Relaxed crystal structures

Ge4Te3S (R3m), relaxed in r2SCAN+D4:
{"group": "R3m", "cell": {"a": 8.186, "c": 11.095}, "sites": [["Ge", "3a", 0, 0, 0.476], ["Ge", "9b", 0.8471, 0.1529, 0.1479], ["Te", "9b", 0.5006, 0.4994, 0.0141], ["S", "3a", 0, 0, 0.0423]]}

GeSb8Te (Cm), relaxed in r2SCAN+D4:
{"group": "Cm", "cell": {"a": 33.173, "b": 4.27, "c": 4.583, "beta": 111.34}, "sites": [["Te", "2a", 0.998, 0, 0.01], ["Ge", "2a", 0.4923, 0, 0.3899], ["Sb", "2a", 0.1974, 0, -0.4522], ["Sb", "2a", 0.4008, 0, 0.1559], ["Sb", "2a", 0.5952, 0, -0.2424], ["Sb", "2a", 0.7973, 0, 0.3406], ["Sb", "2a", 0.6911, 0, -0.0456], ["Sb", "2a", 0.8923, 0, 0.5533], ["Sb", "2a", 0.095, 0, 0.1823], ["Sb", "2a", 0.294, 0, 0.7558]]}

GeSb2Te (R3m), relaxed in r2SCAN+D4:
{"group": "R3m", "cell": {"a": 4.179, "c": 24.004}, "sites": [["Sb", "3a", 0, 0, 0], ["Sb", "3a", 0, 0, 0.7323], ["Ge", "3a", 0, 0, 0.4855], ["Te", "3a", 0, 0, 0.2102]]}

Te4S2O13 (Pm), relaxed in r2SCAN+D4:
{"group": "Pm", "cell": {"a": 4.657, "b": 8.792, "c": 7.039, "beta": 89.06}, "sites": [["Te", "2c", 0, 0.1996, 0.1781], ["Te", "2c", 0.5101, 0.3017, 0.8217], ["S", "1a", 0.4297, 0, 0.4712], ["S", "1b", 0.9554, 0.5, 0.5296], ["O", "1a", 0.1176, 0, 0.0965], ["O", "2c", 0.357, 0.2799, 0.0957], ["O", "2c", 0.2493, 0.139, 0.4466], ["O", "1a", 0.5497, 0, 0.6606], ["O", "1a", 0.6566, 0, 0.3196], ["O", "1b", 0.6213, 0.5, 0.9129], ["O", "2c", 0.8625, 0.2223, 0.9145], ["O", "2c", 0.7634, 0.3598, 0.5666], ["O", "1b", 0.1734, 0.5, 0.6887]]}

Te6S3O20 (Pm), relaxed in r2SCAN+D4:
{"group": "Pm", "cell": {"a": 13.962, "b": 8.825, "c": 7.018, "beta": 89.41}, "sites": [["Te", "2c", 0, 0.1985, 0.1781], ["Te", "2c", 0.3364, 0.2009, 0.1753], ["Te", "2c", 0.6671, 0.1993, 0.1731], ["Te", "2c", 0.1686, 0.3012, 0.8241], ["Te", "2c", 0.5043, 0.3003, 0.8153], ["Te", "2c", 0.837, 0.3024, 0.8187], ["S", "1a", 0.1417, 0, 0.4742], ["S", "1a", 0.4787, 0, 0.4709], ["S", "1a", 0.8104, 0, 0.4677], ["S", "1b", 0.3111, 0.5, 0.5242], ["S", "1b", 0.6525, 0.5, 0.5249], ["S", "1b", 0.9842, 0.5, 0.5257], ["O", "1a", 0.0386, 0, 0.0945], ["O", "1a", 0.3698, 0, 0.0913], ["O", "1a", 0.7044, 0, 0.0895], ["O", "2c", 0.1202, 0.2768, 0.0951], ["O", "2c", 0.4576, 0.2687, 0.0886], ["O", "2c", 0.7869, 0.2779, 0.0935], ["O", "2c", 0.0809, 0.1384, 0.4467], ["O", "2c", 0.4188, 0.1386, 0.4456], ["O", "2c", 0.7503, 0.1384, 0.4427], ["O", "1a", 0.1779, 0, 0.6682], ["O", "1a", 0.518, 0, 0.6625], ["O", "1a", 0.8511, 0, 0.6574], ["O", "1a", 0.2188, 0, 0.3289], ["O", "1a", 0.5547, 0, 0.3211], ["O", "1a", 0.8856, 0, 0.315], ["O", "1b", 0.2059, 0.5, 0.9088], ["O", "1b", 0.5354, 0.5, 0.9083], ["O", "1b", 0.8737, 0.5, 0.9115], ["O", "2c", 0.2893, 0.2297, 0.9094], ["O", "2c", 0.6237, 0.227, 0.9064], ["O", "2c", 0.9553, 0.2242, 0.9121], ["O", "2c", 0.2506, 0.3615, 0.5537], ["O", "2c", 0.5885, 0.3604, 0.5603], ["O", "2c", 0.92, 0.3604, 0.5623], ["O", "1b", 0.3884, 0.5, 0.6661], ["O", "1b", 0.7244, 0.5, 0.6871], ["O", "1b", 0.0568, 0.5, 0.6856], ["O", "1b", 0.3472, 0.5, 0.3285]]}

Te6S3O20 (Pm), relaxed in r2SCAN+D4:
{"group": "Pm", "cell": {"a": 4.655, "b": 26.46, "c": 7.017, "beta": 89.43}, "sites": [["Te", "2c", -0.0017, 0.0664, 0.1776], ["Te", "2c", 0, 0.2671, 0.1781], ["Te", "2c", 0.0153, 0.4004, 0.175], ["Te", "2c", 0.5057, 0.1006, 0.8206], ["Te", "2c", 0.5059, 0.2324, 0.8222], ["Te", "2c", 0.5205, 0.4329, 0.8188], ["S", "1a", 0.4284, 0, 0.4721], ["S", "2c", 0.4335, 0.3337, 0.4723], ["S", "2c", 0.9486, 0.1667, 0.5281], ["S", "1b", 0.9465, 0.5, 0.521], ["O", "1a", 0.1129, 0, 0.0954], ["O", "2c", 0.1144, 0.333, 0.0923], ["O", "2c", 0.3559, 0.0928, 0.0955], ["O", "2c", 0.357, 0.2401, 0.0968], ["O", "2c", 0.3828, 0.4219, 0.0885], ["O", "2c", 0.2475, 0.0462, 0.4471], ["O", "2c", 0.2511, 0.2878, 0.4483], ["O", "2c", 0.2545, 0.3802, 0.4441], ["O", "1a", 0.5479, 0, 0.6628], ["O", "2c", 0.5483, 0.3344, 0.6647], ["O", "1a", 0.6549, 0, 0.321], ["O", "2c", 0.6625, 0.3333, 0.324], ["O", "2c", 0.6164, 0.1664, 0.9134], ["O", "1b", 0.6149, 0.5, 0.9051], ["O", "2c", 0.8601, 0.0745, 0.9131], ["O", "2c", 0.8609, 0.2583, 0.9142], ["O", "2c", 0.885, 0.4107, 0.9048], ["O", "2c", 0.757, 0.1201, 0.565], ["O", "2c", 0.757, 0.2132, 0.5656], ["O", "2c", 0.765, 0.4538, 0.5493], ["O", "2c", 0.1683, 0.1666, 0.6877], ["O", "1b", 0.1761, 0.5, 0.664], ["O", "1b", 0.0565, 0.5, 0.3253]]}

Te6S3O20 (Pm), relaxed in r2SCAN+D4:
{"group": "Pm", "cell": {"a": 4.684, "b": 25.48, "c": 7.159, "beta": 89.95}, "sites": [["Te", "2c", 0, 0.0689, 0.1781], ["Te", "2c", 0.0063, 0.2589, 0.18], ["Te", "2c", 0.0193, 0.397, 0.1392], ["Te", "2c", 0.4884, 0.1046, 0.8296], ["Te", "2c", 0.492, 0.2233, 0.8333], ["Te", "2c", 0.5228, 0.4307, 0.7886], ["S", "1a", 0.4252, 0, 0.4658], ["S", "2c", 0.4377, 0.3317, 0.4473], ["S", "2c", 0.8969, 0.1642, 0.5136], ["S", "1b", 0.945, 0.5, 0.4978], ["O", "1a", 0.0893, 0, 0.074], ["O", "2c", 0.1035, 0.3255, 0.0652], ["O", "2c", 0.3616, 0.0955, 0.0988], ["O", "2c", 0.3653, 0.2303, 0.1012], ["O", "2c", 0.3841, 0.418, 0.0541], ["O", "2c", 0.241, 0.0477, 0.4395], ["O", "2c", 0.2565, 0.2833, 0.4305], ["O", "2c", 0.2546, 0.3787, 0.4124], ["O", "1a", 0.5418, 0, 0.6536], ["O", "2c", 0.5531, 0.3339, 0.6359], ["O", "1a", 0.646, 0, 0.3188], ["O", "2c", 0.6618, 0.33, 0.3023], ["O", "1b", 0.6186, 0.5, 0.8772], ["O", "2c", 0.8674, 0.0927, 0.9199], ["O", "2c", 0.872, 0.2339, 0.923], ["O", "2c", 0.8842, 0.4068, 0.8754], ["O", "2c", 0.7238, 0.1165, 0.5553], ["O", "2c", 0.7258, 0.2121, 0.5536], ["O", "2c", 0.7645, 0.452, 0.5266], ["O", "2c", 0.1556, 0.1643, 0.6271], ["O", "1b", 0.1755, 0.5, 0.6379], ["O", "2c", -0.0334, 0.1636, 0.3124], ["O", "1b", 0.0506, 0.5, 0.3061]]}

Te6S3O20 (Pmn21), relaxed in r2SCAN+D4:
{"group": "Pmn2_1", "cell": {"a": 25.462, "b": 7.162, "c": 4.685}, "sites": [["Te", "4b", 0.0592, 0.1366, 0.99], ["Te", "4b", 0.267, 0.1752, 0.0157], ["Te", "4b", 0.4052, 0.2102, 0.0045], ["S", "2a", 0, 0.4549, 0.3967], ["S", "4b", 0.3327, 0.4814, 0.4339], ["O", "4b", 0.0696, 0.0464, 0.3699], ["O", "4b", 0.2456, 0.0895, 0.3808], ["O", "4b", 0.4336, 0.1315, 0.3637], ["O", "4b", 0.3384, 0.0959, 0.0998], ["O", "4b", 0.0479, 0.4136, 0.2252], ["O", "4b", 0.2857, 0.4457, 0.2504], ["O", "4b", 0.3812, 0.4631, 0.253], ["O", "2a", 0, 0.6563, 0.4647], ["O", "4b", 0.3304, 0.6709, 0.546], ["O", "2a", 0, 0.3427, 0.6567], ["O", "4b", 0.3344, 0.338, 0.6594]]}
